Relaxed point defects in SnMg2O4 (Imma)

Each is one defect in a periodic cell, named by the atoms that it adds and removes. Nearby atoms may have rearranged, and its site needn't be the most stable one. Unless it was free, the lattice is the bulk crystal's, which may come from another functional.

O in place of one Mg atom (Mg23O49Sn12, charge +1, atomic moments summing to 0.9 μB), loosely relaxed in r2SCAN:
84
Lattice="6.0458 0 8.5954 6.0458 0 -8.5954 3.0229 9.3249 4.2977" pbc="T T T"
O 6.051 0.312 -6.599
O 6.046 1.529 -5.883
Sn 9.061 0.015 -4.273
Sn 9.06 3.097 -4.275
O 7.658 4.695 -4.329
Sn 9.077 6.228 -4.259
O 4.347 1.557 -4.157
O 7.751 1.555 -4.132
Mg 6.023 4.617 -3.133
O 2.99 0.091 -2.253
O 9.106 0.069 -2.23
O 9.106 3.043 -2.231
O 9.076 6.429 -2.228
Mg 4.529 1.556 -2.135
Mg 7.554 1.556 -2.121
Mg 7.444 7.696 -2.146
O 6.04 0.115 -1.997
O 6.04 3 -1.999
O 6.021 6.288 -2.034
Mg 9.053 4.688 -1.143
O 1.405 1.555 -0.098
O 10.694 1.555 -0.103
O 7.459 7.77 -0.068
Sn 6.038 0.007 0.02
O 4.617 1.557 0
O 7.46 1.557 -0.005
Sn 6.038 3.106 0.018
Sn 6.036 6.216 0.013
Sn 12.097 6.207 0.038
O 10.681 7.741 -0.028
O 10.712 4.598 0.1
O 4.618 4.673 0.071
O 7.455 4.676 0.055
Mg 3.005 1.555 1.2
Mg 9.082 1.557 1.18
Mg 9.044 7.825 1.165
O 12.097 2.724 2.017
O 6.041 3.238 2.047
O 6.034 6.118 2.05
O 12.098 6.004 2.07
O 9.102 3.244 2.245
Mg 4.55 4.67 2.172
Mg 7.543 4.674 2.157
Mg 1.626 4.752 2.17
Mg 10.459 4.754 2.153
O 2.988 3.252 2.278
O 3.043 6.175 2.298
O 9.04 6.154 2.265
Mg 6.05 1.556 3.114
Mg 6.06 7.782 3.136
Mg 12.076 7.747 3.156
O 7.667 4.665 4.24
O 10.482 4.67 4.228
Sn 9.079 0.018 4.291
O 4.455 1.557 4.31
O 7.641 1.557 4.297
Sn 9.08 3.096 4.292
O 4.424 4.693 4.274
Sn 9.057 6.222 4.313
O 4.415 7.839 4.407
O 7.64 7.765 4.37
O 10.476 7.761 4.353
O 13.733 7.83 4.39
Mg 6.066 4.658 5.412
O 9.036 3.022 6.343
O 9.064 9.199 6.345
Mg 4.515 1.556 6.372
Mg 7.584 1.556 6.361
O 9.055 6.319 6.35
O 6.049 0.128 6.45
O 6.05 2.985 6.451
Mg 4.64 7.699 6.469
Mg 7.571 7.767 6.47
Mg 10.568 7.765 6.454
O 12.121 9.195 6.543
O 6.06 6.263 6.598
O 6.016 9.185 6.578
Mg 9.083 4.654 7.435
Sn 6.048 0.016 8.421
Sn 6.048 3.09 8.422
O 10.691 7.772 8.538
O 7.446 7.74 8.574
O 7.434 4.591 8.71
Mg 9.091 7.779 9.709

O in place of one Mg atom (Mg23O49Sn12, charge -1, atomic moments summing to 0.9 μB), loosely relaxed in r2SCAN:
84
Lattice="6.0458 0 8.5954 6.0458 0 -8.5954 3.0229 9.3249 4.2977" pbc="T T T"
Mg 7.576 4.649 -6.404
Mg 5.845 1.555 -5.563
O 4.368 1.555 -4.27
O 7.701 4.747 -4.301
O 7.215 2.235 -4.171
O 7.21 0.854 -4.142
Mg 6.053 4.679 -3.145
O 2.986 0.12 -2.272
O 9.063 9.21 -2.281
Mg 4.565 1.556 -2.153
O 9.274 3.144 -2.224
O 9.101 6.366 -2.247
Mg 10.503 1.553 -2.076
Mg 7.56 7.773 -2.147
Mg 10.597 7.784 -2.106
O 5.844 3.13 -2.013
O 6.053 6.342 -2.037
Mg 9.096 4.716 -1.136
Sn 0.022 0.001 -0.004
Sn 6.093 0.025 -0.028
O 1.437 1.554 -0.001
O 4.623 1.551 -0.005
O 10.702 1.554 0.003
Sn 6.092 3.084 -0.031
O 7.476 4.677 0.041
Sn 6.047 6.209 -0.005
O 10.724 7.682 -0.005
O 7.454 7.771 -0.049
O 7.433 1.553 0.122
O 4.637 4.674 0.074
O 10.708 4.659 0.052
Sn 12.17 9.222 0.114
Mg 9.075 7.747 1.148
Mg 3.042 1.555 1.233
Mg 9.058 1.554 1.172
O 6.034 3.242 2.029
O 12.084 3.226 2.014
O 6.069 6.129 2.029
O 12.125 6.064 2.049
Mg 4.558 4.673 2.149
Mg 7.554 4.662 2.146
Mg 10.582 4.661 2.15
O 12.301 9.284 2.076
O 9.076 3.219 2.271
O 3.051 6.112 2.284
O 9.074 6.09 2.26
O 8.869 9.303 2.281
O 3.018 3.209 2.369
Mg 6.024 1.554 3.088
Mg 6.099 7.793 3.122
Mg 12.119 7.713 3.162
O 4.506 4.73 4.247
O 10.479 4.662 4.248
O 4.363 1.552 4.341
O 7.616 1.554 4.316
Sn 9.04 3.117 4.303
O 7.646 4.67 4.258
Sn 9.07 6.22 4.291
Sn 3.073 6.264 4.313
O 10.498 7.756 4.339
Sn 3.104 3.206 4.41
O 4.487 7.8 4.351
O 7.665 7.761 4.37
O 13.73 7.773 4.352
Mg 6.068 4.662 5.499
O 9.029 2.987 6.323
O 9.091 6.305 6.325
O 9.058 9.189 6.329
Mg 7.556 1.553 6.447
Mg 7.58 7.761 6.448
Mg 10.579 7.769 6.445
O 6.082 0.124 6.574
O 6.08 2.983 6.572
O 6.072 6.323 6.579
O 12.098 9.214 6.57
O 6.037 9.228 6.67
Mg 9.122 4.639 7.417
O 7.53 7.704 8.544
Sn 6.068 3.106 8.589
O 7.509 4.632 8.646
Sn 6.097 6.17 8.61
O 10.669 7.763 8.556
Sn 12.062 9.319 8.601
Mg 9.089 7.771 9.798

O in place of one Mg atom (Mg23O49Sn12, charge -3, atomic moments summing to 0.9 μB), loosely relaxed in r2SCAN:
84
Lattice="6.0458 0 8.5954 6.0458 0 -8.5954 3.0229 9.3249 4.2977" pbc="T T T"
Mg 6.043 1.476 -5.34
O 7.951 1.74 -5.083
O 4.347 1.597 -4.269
O 7.687 4.698 -4.329
Sn 8.825 0.036 -4.223
O 6.771 0.51 -3.663
Mg 6.062 4.683 -3.129
O 2.934 0.157 -2.282
O 9.237 3.128 -2.325
O 9.082 6.341 -2.272
O 9.071 9.182 -2.266
Mg 10.504 1.533 -2.143
Mg 4.572 1.566 -2.147
Mg 7.573 7.791 -2.148
O 5.826 3.14 -1.99
O 6.069 6.365 -2.048
Mg 9.114 4.681 -1.175
O 10.692 7.559 -0.078
O 7.444 7.805 -0.062
Sn 0.027 0.01 0.018
O 10.671 1.541 -0.014
O 1.437 1.558 0.034
Sn 6.064 3.105 -0.012
Sn 12.093 3.082 0.038
O 7.49 4.697 0.02
Sn 6.071 6.246 -0.012
Sn 6.033 0.043 0.064
O 4.592 1.59 0.098
O 7.408 1.56 0.142
O 10.706 4.637 0.059
O 4.665 4.743 0.068
Mg 9.111 7.889 1.097
Mg 9.063 1.574 1.185
Mg 2.941 1.579 1.449
O 6.087 3.294 2.04
O 6.109 6.183 2.027
O 12.286 9.277 2.016
O 12.07 3.207 2.059
Mg 7.588 4.703 2.125
Mg 4.605 4.765 2.142
O 12.13 6.054 2.067
O 3.172 3.42 2.213
Mg 1.554 4.646 2.168
Mg 10.599 4.674 2.159
O 9.075 3.255 2.264
O 9.096 6.137 2.263
O 3.039 6.186 2.272
O 8.619 9.189 2.45
Mg 6.014 1.583 3.101
Mg 12.108 7.733 3.138
Mg 6.146 7.853 3.137
O 4.511 4.75 4.236
O 7.652 4.689 4.249
Sn 9.027 0.025 4.301
O 4.456 1.547 4.341
O 7.617 1.592 4.315
Sn 3.119 3.148 4.278
Sn 9.042 3.146 4.301
O 10.48 4.688 4.262
Sn 3.052 6.243 4.294
Sn 9.067 6.256 4.3
O 4.476 7.786 4.334
O 10.496 7.788 4.354
O 13.715 7.776 4.351
O 7.636 7.729 4.469
Mg 6.063 4.629 5.486
O 9.013 3.011 6.326
O 9.121 6.3 6.346
Mg 4.588 7.709 6.449
O 9.084 9.19 6.39
Mg 7.543 1.581 6.472
Mg 7.574 7.756 6.528
Mg 10.586 7.774 6.451
O 6.082 0.144 6.599
O 6.068 2.986 6.602
O 6.098 6.244 6.573
O 6.062 9.085 6.614
O 12.092 9.228 6.569
Mg 9.125 4.64 7.448
Sn 6.124 6.188 8.614
O 7.47 7.727 8.567
O 10.667 7.784 8.557
O 7.499 4.618 8.656
Mg 9.023 7.84 9.771

O in place of one Sn atom (Mg24O49Sn11, charge -2), loosely relaxed in r2SCAN:
84
Lattice="6.0458 0 8.5954 6.0458 0 -8.5954 3.0229 9.3249 4.2977" pbc="T T T"
O 5.821 0.064 -6.615
Mg 6.064 1.693 -5.43
O 4.452 1.55 -4.281
O 7.654 1.557 -4.255
O 7.682 4.621 -4.33
Mg 6.083 4.7 -3.16
O 3.093 0.093 -2.281
O 9.054 0.099 -2.276
Mg 7.477 7.727 -2.274
Mg 4.545 1.56 -2.156
Mg 7.59 1.552 -2.15
O 9.111 2.95 -2.226
O 9.063 6.369 -2.237
O 6.068 0.115 -2.04
O 6.077 3.003 -2.04
O 5.984 6.286 -1.998
Mg 9.108 4.671 -1.206
O 1.714 1.863 -0.116
O 7.468 7.774 -0.075
O 10.637 7.799 -0.095
O 4.686 1.549 -0.041
O 7.489 1.539 -0.032
Sn 6.074 3.107 -0.003
O 10.705 4.604 0.018
O 7.489 4.652 0.03
Sn 6.058 6.209 0.007
Sn 12.058 6.217 -0.034
Sn 6.037 9.306 0.002
O 4.65 4.634 0.051
O 10.766 1.477 0.226
O 11.711 0.334 0.533
Mg 3.065 1.587 1.177
Mg 9.06 7.776 1.151
Mg 9.009 1.521 1.26
O 6.078 3.193 2.035
O 12.128 3.276 2.039
O 6.078 6.086 2.024
O 12.043 6.113 1.984
Mg 7.567 4.652 2.143
Mg 10.591 4.655 2.109
Mg 1.537 4.705 2.16
Mg 4.535 4.666 2.175
O 3.036 6.093 2.222
O 9.066 6.103 2.247
O 3.052 3.231 2.286
O 9.085 3.225 2.258
Mg 12.083 7.748 3.105
Mg 6 7.766 3.135
Mg 6.044 1.523 3.172
O 7.652 4.659 4.249
O 10.495 4.673 4.234
O 4.404 1.558 4.294
O 7.703 1.565 4.284
Sn 3.048 3.14 4.325
Sn 9.077 3.11 4.296
O 4.436 4.665 4.269
Sn 9.063 6.209 4.284
Sn 3.016 6.359 4.259
O 7.662 7.77 4.32
O 10.458 7.764 4.332
Sn 9.076 9.313 4.291
O 13.424 7.412 4.384
O 4.557 7.62 4.364
Mg 6.021 4.66 5.468
O 6.069 0.159 6.272
O 9.121 3.006 6.293
O 9.053 6.304 6.319
Mg 4.548 7.78 6.314
O 9.054 9.201 6.33
Mg 4.641 1.43 6.43
Mg 7.534 7.759 6.432
O 6.053 6.32 6.549
Mg 10.55 7.735 6.463
O 6.02 9.226 6.546
Mg 7.53 1.41 6.551
O 6.014 2.998 6.579
O 12.033 9.174 6.569
Mg 9.072 4.624 7.441
O 7.431 7.766 8.524
Sn 6.211 3.071 8.601
O 7.48 4.748 8.633
O 10.685 7.738 8.559
Sn 6.042 9.32 8.581
Mg 9.053 7.79 9.772

O in place of one Sn atom (Mg24O49Sn11, charge -4), loosely relaxed in r2SCAN:
84
Lattice="6.0458 0 8.5954 6.0458 0 -8.5954 3.0229 9.3249 4.2977" pbc="T T T"
Mg 6.03 1.631 -5.506
O 7.666 4.659 -4.4
O 4.445 1.539 -4.25
O 7.646 1.57 -4.303
Mg 6.112 4.675 -3.165
O 9.02 3.006 -2.354
O 3.071 0.085 -2.265
O 9.03 0.102 -2.315
O 9.066 6.275 -2.266
Mg 7.545 7.794 -2.265
Mg 4.542 1.545 -2.154
Mg 7.6 1.558 -2.171
O 6.067 0.102 -2.045
O 6.073 2.986 -2.036
O 6.014 6.275 -2.015
O 9.039 9.057 -1.772
Mg 9.146 4.588 -1.189
O 10.385 1.997 -0.259
O 1.63 1.806 -0.126
O 10.69 7.771 -0.074
O 4.677 1.529 -0.044
O 7.49 1.509 -0.021
Sn 6.097 3.068 0.007
O 4.656 4.604 0.033
O 7.492 4.623 0.031
O 10.695 4.724 0.036
Sn 6.059 6.177 -0.006
O 7.427 7.72 0.013
Sn 6.035 9.289 0.016
Mg 3.016 1.568 1.134
Mg 9.089 7.776 1.115
Mg 9.345 1.443 1.219
O 11.41 0.685 1.473
O 6.074 3.18 2.04
O 12.126 3.324 2.049
O 6.082 6.05 2.021
O 12.084 6.152 1.995
Mg 7.59 4.623 2.134
Mg 10.616 4.673 2.1
O 3.048 3.234 2.219
Mg 4.538 4.661 2.152
O 3.042 6.099 2.199
O 9.077 6.106 2.247
O 9.108 3.21 2.276
Mg 6.016 7.742 3.125
Mg 12.133 7.784 3.105
Mg 6.063 1.502 3.176
O 4.39 1.571 4.247
Sn 3.023 3.146 4.249
O 4.439 4.656 4.213
O 7.67 4.666 4.234
O 10.51 4.673 4.244
Sn 3.021 6.354 4.248
Sn 3.015 0.004 4.254
O 7.709 1.558 4.296
Sn 9.088 3.095 4.296
Sn 9.085 6.2 4.282
O 7.686 7.762 4.307
O 10.485 7.75 4.331
Sn 9.107 9.31 4.294
O 13.51 7.531 4.377
O 4.588 7.582 4.363
Mg 6.018 4.682 5.437
O 6.036 0.191 6.188
O 9.14 2.999 6.295
O 9.065 6.292 6.318
Mg 4.526 7.782 6.327
O 9.057 9.174 6.331
Mg 4.608 1.494 6.45
Mg 7.535 7.759 6.418
Mg 7.486 1.443 6.523
O 6.091 3.054 6.503
O 6.074 6.335 6.525
Mg 10.564 7.717 6.473
O 6.052 9.221 6.519
O 11.998 9.132 6.607
Mg 9.036 4.596 7.443
Sn 6.049 6.199 8.549
O 7.447 7.769 8.5
Sn 6.056 2.957 8.595
O 7.459 4.7 8.622
O 10.678 7.701 8.57
Mg 9.041 7.8 9.759
Mg 7.572 4.702 10.699

O in place of one Sn atom (Mg24O49Sn11, charge -1, atomic moments summing to 0.8 μB), loosely relaxed in r2SCAN:
84
Lattice="6.0458 0 8.5954 6.0458 0 -8.5954 3.0229 9.3249 4.2977" pbc="T T T"
O 5.824 0.117 -6.675
Mg 6.059 1.716 -5.423
O 4.443 1.554 -4.277
O 7.662 1.561 -4.257
O 7.687 4.639 -4.321
Mg 6.072 4.683 -3.153
O 3.073 0.09 -2.279
O 9.071 0.105 -2.273
O 9.07 6.388 -2.254
Mg 7.482 7.728 -2.274
Mg 4.55 1.554 -2.153
O 9.099 2.966 -2.229
Mg 7.579 1.549 -2.148
O 6.066 0.106 -2.044
O 6.073 2.996 -2.046
O 6.004 6.298 -2.014
Mg 9.103 4.686 -1.204
O 1.661 1.808 -0.077
O 7.472 7.775 -0.087
O 10.644 7.796 -0.1
O 4.679 1.549 -0.042
O 7.485 1.54 -0.036
Sn 6.07 3.106 -0.012
O 4.652 4.641 0.042
O 10.71 4.601 0.014
O 7.49 4.653 0.023
Sn 6.063 6.203 -0.002
Sn 12.063 6.216 -0.032
Sn 6.048 9.309 -0.001
O 10.747 1.475 0.219
O 11.6 0.299 0.518
Mg 9.062 7.767 1.148
Mg 3.059 1.579 1.176
Mg 8.986 1.524 1.265
O 6.078 3.2 2.024
O 12.121 3.29 2.047
O 6.081 6.088 2.014
O 12.05 6.113 1.984
Mg 7.566 4.655 2.142
Mg 10.584 4.656 2.117
Mg 1.537 4.705 2.167
Mg 4.549 4.659 2.17
O 3.042 6.082 2.225
O 3.058 3.226 2.295
O 9.071 3.214 2.274
O 9.068 6.098 2.25
Mg 6.038 1.542 3.138
Mg 12.057 7.746 3.096
Mg 6.029 7.755 3.134
O 10.487 4.658 4.243
O 4.437 1.541 4.337
O 7.663 1.539 4.325
Sn 3.052 3.141 4.325
Sn 9.058 3.106 4.31
O 4.446 4.66 4.275
O 7.648 4.655 4.257
Sn 9.067 6.204 4.29
Sn 3.036 6.336 4.257
O 13.474 7.472 4.339
O 4.55 7.633 4.331
O 7.669 7.765 4.325
O 10.461 7.762 4.33
Sn 9.074 9.314 4.291
Mg 6.031 4.645 5.479
O 6.061 0.145 6.303
O 9.112 3.002 6.309
O 9.062 6.312 6.324
Mg 4.581 7.774 6.29
O 9.063 9.206 6.329
Mg 7.55 7.76 6.435
Mg 4.577 1.494 6.461
O 6.058 6.317 6.549
Mg 10.556 7.742 6.453
Mg 7.595 1.469 6.581
O 6.019 2.959 6.588
O 6.034 9.222 6.552
O 12.043 9.179 6.57
Mg 9.083 4.64 7.432
O 7.441 7.771 8.535
Sn 6.213 3.084 8.617
O 7.488 4.742 8.632
O 10.687 7.747 8.557
Sn 6.04 9.32 8.58
Mg 9.06 7.712 9.73

O in place of one Sn atom (Mg24O49Sn11, charge -3, atomic moments summing to 0.9 μB), loosely relaxed in r2SCAN:
84
Lattice="6.0458 0 8.5954 6.0458 0 -8.5954 3.0229 9.3249 4.2977" pbc="T T T"
O 5.946 0.558 -7.22
Mg 6.058 1.676 -5.466
O 7.668 4.655 -4.377
O 4.453 1.563 -4.284
O 7.647 1.566 -4.286
Mg 6.091 4.676 -3.171
O 3.076 0.089 -2.296
O 9.016 0.098 -2.299
O 9.037 2.989 -2.303
O 9.075 6.282 -2.269
Mg 7.53 7.683 -2.252
Mg 4.528 1.554 -2.166
Mg 7.579 1.56 -2.173
O 6.048 0.11 -2.055
O 6.049 2.996 -2.047
O 6.009 6.282 -2.022
O 9.09 9.043 -1.786
Mg 9.114 4.618 -1.194
O 4.644 1.539 -0.05
O 1.584 1.783 -0.095
O 10.471 1.828 -0.117
O 10.689 7.759 -0.067
O 7.451 1.539 -0.043
Sn 6.049 3.089 -0.01
O 4.632 4.63 0.029
O 7.469 4.633 0.024
O 10.683 4.699 0.029
Sn 6.048 6.191 -0.009
O 7.451 7.737 -0.046
Mg 9.085 7.773 1.128
Mg 3.006 1.563 1.153
Mg 9.093 1.561 1.158
O 6.057 3.193 2.025
O 12.091 3.31 2.047
O 6.064 6.076 2.009
O 12.076 6.137 2.01
Mg 7.561 4.649 2.138
Mg 10.592 4.679 2.107
O 3.034 3.224 2.245
Mg 4.522 4.661 2.154
O 3.034 6.097 2.194
O 9.062 6.114 2.249
O 9.068 3.24 2.268
Mg 6.011 7.761 3.12
Mg 12.139 7.782 3.117
Mg 6.037 1.518 3.174
O 4.433 4.656 4.223
O 7.653 4.671 4.244
O 10.491 4.673 4.243
Sn 3.024 6.362 4.233
Sn 3.021 0.002 4.272
O 4.385 1.568 4.267
O 7.705 1.561 4.265
Sn 3.029 3.142 4.283
Sn 9.069 3.107 4.292
Sn 9.074 6.209 4.282
O 7.675 7.77 4.313
O 10.473 7.772 4.318
Sn 9.073 9.323 4.277
O 4.604 7.567 4.374
O 13.524 7.55 4.391
Mg 6.01 4.665 5.447
O 6.039 0.17 6.198
O 9.106 2.995 6.296
O 9.075 6.309 6.315
Mg 4.59 7.687 6.332
O 9.076 9.197 6.317
Mg 7.553 7.758 6.431
Mg 10.589 7.752 6.431
Mg 4.6 1.441 6.507
Mg 7.476 1.422 6.525
O 6.054 3.032 6.529
O 6.097 6.305 6.55
O 6.038 9.204 6.534
O 12.113 9.193 6.548
Mg 9.03 4.616 7.43
O 10.699 7.741 8.52
O 7.447 7.762 8.507
Sn 6.043 3.006 8.59
O 7.454 4.687 8.63
Sn 6.051 6.195 8.575
Sn 12.097 9.318 8.579
Mg 9.059 7.798 9.74
Mg 7.564 4.684 10.72

O in place of one Sn atom (Mg24O49Sn11, charge +1, atomic moments summing to 2.5 μB), loosely relaxed in r2SCAN:
84
Lattice="6.0458 0 8.5954 6.0458 0 -8.5954 3.0229 9.3249 4.2977" pbc="T T T"
Mg 7.556 4.663 -6.443
Mg 6.027 1.673 -5.379
Sn 9.059 0.005 -4.304
O 7.654 1.579 -4.25
O 7.684 4.718 -4.331
O 4.409 1.562 -4.229
Mg 6.053 4.676 -3.128
O 2.973 0.101 -2.259
O 9.03 0.144 -2.279
O 9.038 3.032 -2.266
O 9.032 6.395 -2.306
Mg 7.521 1.572 -2.154
Mg 7.554 7.816 -2.155
Mg 4.521 1.554 -2.131
Mg 10.486 1.603 -2.083
O 6.071 6.364 -2.064
O 6.028 0.108 -2.032
O 6.031 3.005 -2.043
O 9.079 9.209 -2.004
Mg 9.061 4.697 -1.185
O 10.66 7.777 -0.052
Sn 6.042 0.004 0.005
O 4.633 1.555 -0.035
O 7.447 1.555 -0.046
O 1.51 1.659 -0.029
O 10.518 1.707 -0.038
Sn 12.092 3.047 0.037
Sn 6.045 3.111 -0.011
O 10.67 4.641 0.025
O 4.636 4.672 0.025
O 7.465 4.667 0.021
Sn 6.061 6.209 -0.023
Sn 12.06 6.196 -0.022
O 7.457 7.793 -0.047
Mg 3.053 1.549 1.199
Mg 8.995 1.564 1.22
Mg 9.053 7.772 1.171
O 6.054 3.211 2.023
O 6.061 6.098 2.006
O 12.083 6.106 2.014
O 12.084 3.246 2.057
Mg 4.564 4.633 2.14
Mg 7.558 4.664 2.151
Mg 10.562 4.657 2.15
O 3.035 3.22 2.282
O 9.046 3.221 2.3
O 3.053 6.062 2.272
O 9.071 6.11 2.274
Mg 11.966 7.794 3.007
Mg 6.032 1.554 3.133
Mg 6.106 7.757 3.098
O 14.733 8.971 3.768
O 13.776 7.906 4.087
Sn 9.048 0.012 4.305
Sn 3.028 3.108 4.301
Sn 9.041 3.103 4.324
O 4.477 4.626 4.273
O 7.651 4.661 4.281
O 10.477 4.653 4.274
Sn 3.137 6.204 4.286
Sn 9.073 6.213 4.309
O 7.675 7.768 4.339
O 10.494 7.773 4.332
O 4.442 1.539 4.378
O 7.612 1.531 4.388
O 4.596 7.635 4.368
Mg 6.067 4.608 5.502
O 9.075 6.326 6.341
O 9.074 9.213 6.335
O 9.057 2.992 6.354
Mg 4.567 7.815 6.385
Mg 7.56 7.761 6.442
Mg 10.577 7.775 6.437
Mg 7.593 1.557 6.538
O 6.036 6.308 6.549
O 6.036 2.906 6.585
O 6.063 9.21 6.57
O 12.094 9.213 6.566
Mg 9.063 4.654 7.431
O 10.676 7.761 8.55
O 7.44 4.653 8.626
O 7.438 7.753 8.555
Mg 9.054 7.577 9.666
O 8.835 9.198 10.987

Mg in place of one O atom (Mg25O47Sn12, charge +2), loosely relaxed in r2SCAN:
84
Lattice="6.0458 0 8.5954 6.0458 0 -8.5954 3.0229 9.3249 4.2977" pbc="T T T"
Mg 6.235 1.467 -5.389
O 4.387 1.581 -4.509
O 7.629 4.641 -4.342
Sn 9.041 6.199 -4.311
O 7.722 1.51 -4.215
Mg 6.014 4.687 -3.125
O 3.006 0.137 -2.312
O 9.047 6.331 -2.289
O 9.014 9.23 -2.291
Mg 7.449 1.584 -2.247
O 9.031 2.951 -2.249
O 9.027 0.071 -2.082
O 5.985 0.168 -2.115
Mg 4.475 1.581 -2.143
O 6.007 3.002 -2.07
Mg 7.557 7.73 -2.141
Mg 10.572 7.762 -2.145
O 6.023 6.365 -2.05
Mg 9.028 4.638 -1.184
O 1.369 1.55 -0.051
O 4.478 1.599 -0.075
O 7.425 7.805 -0.081
Sn 6.027 0.168 -0.014
O 10.575 1.454 -0.009
Sn 6.058 3.052 0.006
O 4.639 4.643 0.02
O 10.657 4.626 -0.013
O 7.441 4.671 0.027
Sn 6.026 6.209 -0.02
O 10.691 7.754 0.009
Mg 8.99 0.154 0.11
Sn 12.12 9.282 0.051
Mg 2.983 1.542 1.184
Mg 9.019 7.807 1.153
Mg 10.083 1.775 1.949
O 11.876 3.011 1.982
O 6.01 3.235 2.048
O 12.084 5.909 1.95
O 6.014 6.136 2.011
Mg 1.512 4.603 2.129
Mg 4.514 4.66 2.122
Mg 7.513 4.701 2.145
Mg 10.502 4.697 2.114
O 2.959 3.191 2.29
O 9.016 3.329 2.298
O 2.974 6.102 2.264
O 9.069 6.174 2.262
Mg 12.087 7.49 2.94
Mg 6.051 1.56 3.113
Mg 6.073 7.798 3.102
Sn 9.032 0.012 4.264
O 7.652 1.576 4.315
Sn 3.049 3.106 4.318
Sn 9.001 3.201 4.317
O 4.418 4.66 4.252
O 10.464 4.724 4.254
O 7.62 4.75 4.262
Sn 9.069 6.291 4.283
O 4.427 7.748 4.321
O 13.598 7.832 4.3
O 7.704 7.866 4.306
O 10.608 7.87 4.309
Sn 3.069 9.29 4.261
O 4.434 1.515 4.37
Mg 6.024 4.677 5.449
O 9.043 3.004 6.306
O 9.055 6.358 6.311
O 9.051 9.216 6.341
Mg 4.53 1.553 6.433
Mg 7.541 1.551 6.413
Mg 7.544 7.808 6.42
O 12.124 9.301 6.428
O 6.028 0.11 6.546
O 6.008 2.976 6.53
O 6.04 6.343 6.532
Mg 10.53 7.772 6.454
O 6.001 9.211 6.604
Mg 9.085 4.666 7.407
Sn 6.026 3.098 8.537
Sn 6.04 6.162 8.533
O 10.667 7.798 8.514
O 7.453 4.601 8.61
O 7.44 7.734 8.61
Mg 9.092 7.763 9.757

Mg in place of one O atom (Mg25O47Sn12, charge +4), loosely relaxed in r2SCAN:
84
Lattice="6.0458 0 8.5954 6.0458 0 -8.5954 3.0229 9.3249 4.2977" pbc="T T T"
Mg 6.043 1.556 -5.522
O 7.477 4.809 -4.436
O 4.437 1.556 -4.308
O 7.643 1.56 -4.336
Mg 6.062 4.348 -2.987
O 3.015 0.101 -2.295
O 9.077 0.221 -2.343
O 9.018 3.055 -2.35
O 9.08 6.348 -2.341
O 9.078 9.224 -2.333
Mg 7.531 1.527 -2.246
O 6.061 6.246 -2.176
O 6.061 0.05 -2.052
Mg 4.521 1.475 -2.145
Mg 7.63 7.795 -2.11
O 6.051 2.807 -1.965
Mg 9.053 4.693 -1.234
O 7.595 1.374 -0.058
O 10.564 1.469 -0.062
O 1.387 1.583 -0.054
Sn 6.054 6.176 -0.053
O 7.462 7.727 -0.076
O 10.711 7.689 -0.058
O 4.652 1.515 -0.027
Sn 6.076 3.045 0.026
Sn 12.047 3.083 -0.039
O 4.664 4.623 -0.019
O 7.467 4.622 -0.016
O 10.687 4.716 0.046
Sn 6.051 9.292 -0.022
Mg 3.033 1.498 1.14
Mg 9.088 7.73 1.155
Mg 9.041 1.629 1.338
O 6.091 3.184 2.022
O 12.062 3.301 1.985
Mg 1.653 4.491 2.044
O 6.052 6.071 1.988
Mg 10.443 4.529 2.086
Mg 4.563 4.639 2.094
Mg 7.541 4.669 2.132
O 3.06 3.169 2.219
O 2.933 6.069 2.213
O 9.033 3.245 2.312
O 9.159 6.075 2.251
Mg 6.048 1.514 3.099
Mg 6.051 7.745 3.055
Mg 12.073 9.083 3.785
Sn 3.031 3.074 4.237
O 4.4 4.64 4.181
O 7.689 4.641 4.238
O 10.656 4.799 4.207
Sn 3.051 6.207 4.234
O 4.41 7.769 4.241
O 4.437 1.536 4.272
O 7.669 1.53 4.302
Sn 9.063 3.088 4.322
Sn 9.04 6.201 4.275
O 7.668 7.741 4.272
O 10.608 7.744 4.328
O 13.576 7.777 4.306
Sn 9.036 9.289 4.261
Mg 12.1 6.426 4.391
Mg 6.032 4.613 5.341
Mg 4.558 1.599 6.331
O 9.104 3.003 6.324
O 6.033 6.328 6.331
O 9.061 6.325 6.295
Mg 4.533 7.801 6.342
O 9.065 9.182 6.287
Mg 7.561 1.538 6.415
Mg 7.557 7.788 6.362
O 6.024 0.124 6.528
O 6.022 3.016 6.544
Mg 10.515 7.777 6.499
O 6.041 9.169 6.534
O 12.098 9.17 6.502
Mg 9.081 4.67 7.408
Sn 6.037 6.187 8.29
Sn 6.073 0.001 8.538
O 7.416 7.687 8.539
O 10.69 7.726 8.527
O 7.404 4.708 8.635
Sn 6.045 9.3 8.558
Mg 9.049 7.759 9.745
